Relaxed surfaces of CaRu2O6 (P-31m)

Miller indices refer to the conventional cell with roughly a = 5.3 Å, c = 4.9 Å. A slab's termination, or an adsorbate's site, needn't be the most stable one. Unless it was free, the lattice is the bulk crystal's, which may come from another functional.

A (10-11) slab with H added as an adsorbate (6 Ca, 1 H, 36 O and 12 Ru atoms, net moment 1 μB), relaxed in r2SCAN with the first 18 atoms held:
55
Lattice="5.176 0 0 0 13.2906 0 0 0 23.9" pbc="T T F"
O 3.578 6.469 6.257
O 0.986 13.124 6.257
O 1.896 2.507 6.466
O 4.482 9.15 6.469
Ru 2.44 0.875 6.935
Ru 5.026 7.518 6.938
O 0.922 5.755 7.026
O 3.509 12.4 7.02
O 4.207 1.448 7.498
Ca 0.059 3.593 7.477
O 1.618 8.092 7.497
Ca 2.645 10.239 7.478
Ru 2.507 6.377 7.828
Ru 5.092 13.02 7.828
O 3.237 4.621 8.315
O 0.647 11.264 8.314
O 1.593 0.615 8.558
O 4.184 7.26 8.564
O 0.95 3.493 9.578
O 3.54 10.147 9.579
O 1.859 6.174 9.672
O 4.449 12.822 9.68
Ru 2.577 4.423 10.115
Ru 5.167 11.078 10.119
O 3.536 2.747 10.425
O 0.958 9.402 10.439
Ca 2.552 0.607 10.722
Ca 0.002 7.218 10.706
O 4.182 5.084 10.979
O 1.607 11.728 10.981
Ru 5.16 3.397 11.282
Ru 2.58 10.058 11.274
O 3.323 8.324 11.733
O 0.714 1.692 11.763
O 1.596 4.361 11.809
O 4.199 11.004 11.818
O 3.449 0.61 12.908
O 1.023 7.221 12.856
O 4.46 3.22 13.074
O 1.944 9.87 13.093
Ru 5.067 1.411 13.569
Ru 2.695 8.127 13.579
Ca 2.549 4.323 13.839
O 3.589 6.415 13.909
Ca 5.139 10.893 13.888
O 0.832 13.062 13.968
O 4.282 8.745 14.386
O 1.567 2.189 14.531
Ru 0.178 6.982 14.483
Ru 2.675 0.195 14.589
O 0.719 5.348 14.966
O 3.212 11.877 14.963
O 4.042 1.44 15.166
O 1.63 8.025 15.159
H 1.237 2.338 15.428

A (10-11) slab with H added as an adsorbate (6 Ca, 1 H, 36 O and 12 Ru atoms, net moment 1 μB), relaxed in r2SCAN with the first 18 atoms held:
55
Lattice="5.176 0 0 0 13.2906 0 0 0 23.9" pbc="T T F"
O 3.578 6.469 6.257
O 0.986 13.124 6.257
O 1.896 2.507 6.466
O 4.482 9.15 6.469
Ru 2.44 0.875 6.935
Ru 5.026 7.518 6.938
O 0.922 5.755 7.026
O 3.509 12.4 7.02
O 4.207 1.448 7.498
Ca 0.059 3.593 7.477
O 1.618 8.092 7.497
Ca 2.645 10.239 7.478
Ru 2.507 6.377 7.828
Ru 5.092 13.02 7.828
O 3.237 4.621 8.315
O 0.647 11.264 8.314
O 1.593 0.615 8.558
O 4.184 7.26 8.564
O 0.949 3.489 9.586
O 3.535 10.161 9.577
O 1.857 6.168 9.673
O 4.449 12.831 9.676
Ru 2.58 4.433 10.118
Ru 5.163 11.078 10.122
O 0.946 9.405 10.432
O 3.543 2.757 10.463
Ca 2.575 0.58 10.694
Ca 5.168 7.247 10.732
O 4.2 5.081 10.966
O 1.6 11.735 10.981
Ru 5.168 3.415 11.28
Ru 2.572 10.052 11.283
O 0.723 1.682 11.747
O 3.276 8.314 11.691
O 1.607 4.361 11.807
O 4.197 10.994 11.823
O 3.571 0.625 12.841
O 0.972 7.225 12.873
O 4.566 3.279 13.147
O 1.928 9.865 13.092
Ru 0.085 1.459 13.585
Ru 2.616 8.058 13.551
O 3.458 6.336 13.818
Ca 2.53 4.239 13.866
Ca 5.116 10.874 13.902
O 0.968 13.042 13.905
O 1.657 2.084 14.406
H 0.047 4.56 14.363
O 4.245 8.7 14.393
Ru 2.741 0.329 14.465
Ru 0.035 7.031 14.493
O 0.616 5.182 14.86
O 3.292 11.991 14.925
O 1.607 7.936 15.128
O 4.18 1.382 15.155

A (10-11) slab with H added as an adsorbate (6 Ca, 1 H, 36 O and 12 Ru atoms, net moment 1 μB), relaxed in r2SCAN with the first 18 atoms held:
55
Lattice="5.176 0 0 0 13.2906 0 0 0 23.9" pbc="T T F"
O 3.578 6.469 6.257
O 0.986 13.124 6.257
O 1.896 2.507 6.466
O 4.482 9.15 6.469
Ru 2.44 0.875 6.935
Ru 5.026 7.518 6.938
O 0.922 5.755 7.026
O 3.509 12.4 7.02
O 4.207 1.448 7.498
Ca 0.059 3.593 7.477
O 1.618 8.092 7.497
Ca 2.645 10.239 7.478
Ru 2.507 6.377 7.828
Ru 5.092 13.02 7.828
O 3.237 4.621 8.315
O 0.647 11.264 8.314
O 1.593 0.615 8.558
O 4.184 7.26 8.564
O 0.947 3.515 9.575
O 3.537 10.139 9.584
O 1.859 6.184 9.675
O 4.447 12.816 9.674
Ru 2.571 4.435 10.118
Ru 5.164 11.074 10.12
O 3.535 2.764 10.43
O 0.952 9.401 10.437
Ca 2.611 0.584 10.726
Ca 5.161 7.247 10.699
O 4.191 5.094 10.976
O 1.607 11.727 10.97
Ru 5.154 3.433 11.276
Ru 2.57 10.055 11.285
O 0.711 1.662 11.67
O 3.295 8.315 11.738
O 1.611 4.35 11.818
O 4.191 10.999 11.816
O 0.966 7.228 12.839
O 3.591 0.629 12.892
O 4.541 3.234 13.089
O 1.924 9.873 13.102
Ru 0.104 1.431 13.477
Ru 2.642 8.104 13.581
O 0.906 12.992 13.836
Ca 2.507 4.223 13.915
O 3.531 6.383 13.908
Ca 5.057 10.879 13.915
O 1.671 2.054 14.392
O 4.225 8.72 14.393
Ru 2.66 0.295 14.499
Ru 0.123 6.959 14.462
O 0.681 5.336 14.942
O 3.34 12.048 15.07
O 1.57 8.014 15.151
O 4.262 1.408 15.257
H 4.75 0.944 15.947

A (10-11) slab (6 Ca, 36 O and 12 Ru atoms), relaxed in r2SCAN with the first 18 atoms held:
54
Lattice="5.176 0 0 0 13.2906 0 0 0 23.9" pbc="T T F"
O 3.578 6.469 6.257
O 0.986 13.124 6.257
O 1.896 2.507 6.466
O 4.482 9.15 6.469
Ru 2.44 0.875 6.935
Ru 5.026 7.518 6.938
O 0.922 5.755 7.026
O 3.509 12.4 7.02
O 4.207 1.448 7.498
Ca 0.059 3.593 7.477
O 1.618 8.092 7.497
Ca 2.645 10.239 7.478
Ru 2.507 6.377 7.828
Ru 5.092 13.02 7.828
O 3.237 4.621 8.315
O 0.647 11.264 8.314
O 1.593 0.615 8.558
O 4.184 7.26 8.564
O 0.958 3.5 9.58
O 3.543 10.146 9.58
O 1.862 6.176 9.675
O 4.449 12.821 9.675
Ru 2.582 4.432 10.122
Ru 5.169 11.078 10.122
O 3.549 2.759 10.427
O 0.96 9.404 10.428
Ca 2.58 0.602 10.699
Ca 5.17 7.244 10.703
O 4.201 5.086 10.974
O 1.612 11.732 10.974
Ru 5.167 3.413 11.279
Ru 2.578 10.059 11.279
O 0.713 1.67 11.726
O 3.299 8.315 11.725
O 1.616 4.345 11.821
O 4.205 10.99 11.821
O 3.569 0.581 12.837
O 0.983 7.228 12.842
O 4.512 3.225 13.085
O 1.926 9.872 13.088
Ru 0.067 1.469 13.574
Ru 2.659 8.116 13.572
Ca 2.516 4.254 13.923
O 3.545 6.398 13.901
Ca 5.104 10.899 13.923
O 0.956 13.045 13.907
O 1.652 2.092 14.376
O 4.243 8.737 14.379
Ru 2.725 0.329 14.462
Ru 0.135 6.971 14.467
O 0.678 5.34 14.938
O 3.272 11.991 14.936
O 4.171 1.382 15.145
O 1.588 8.014 15.144
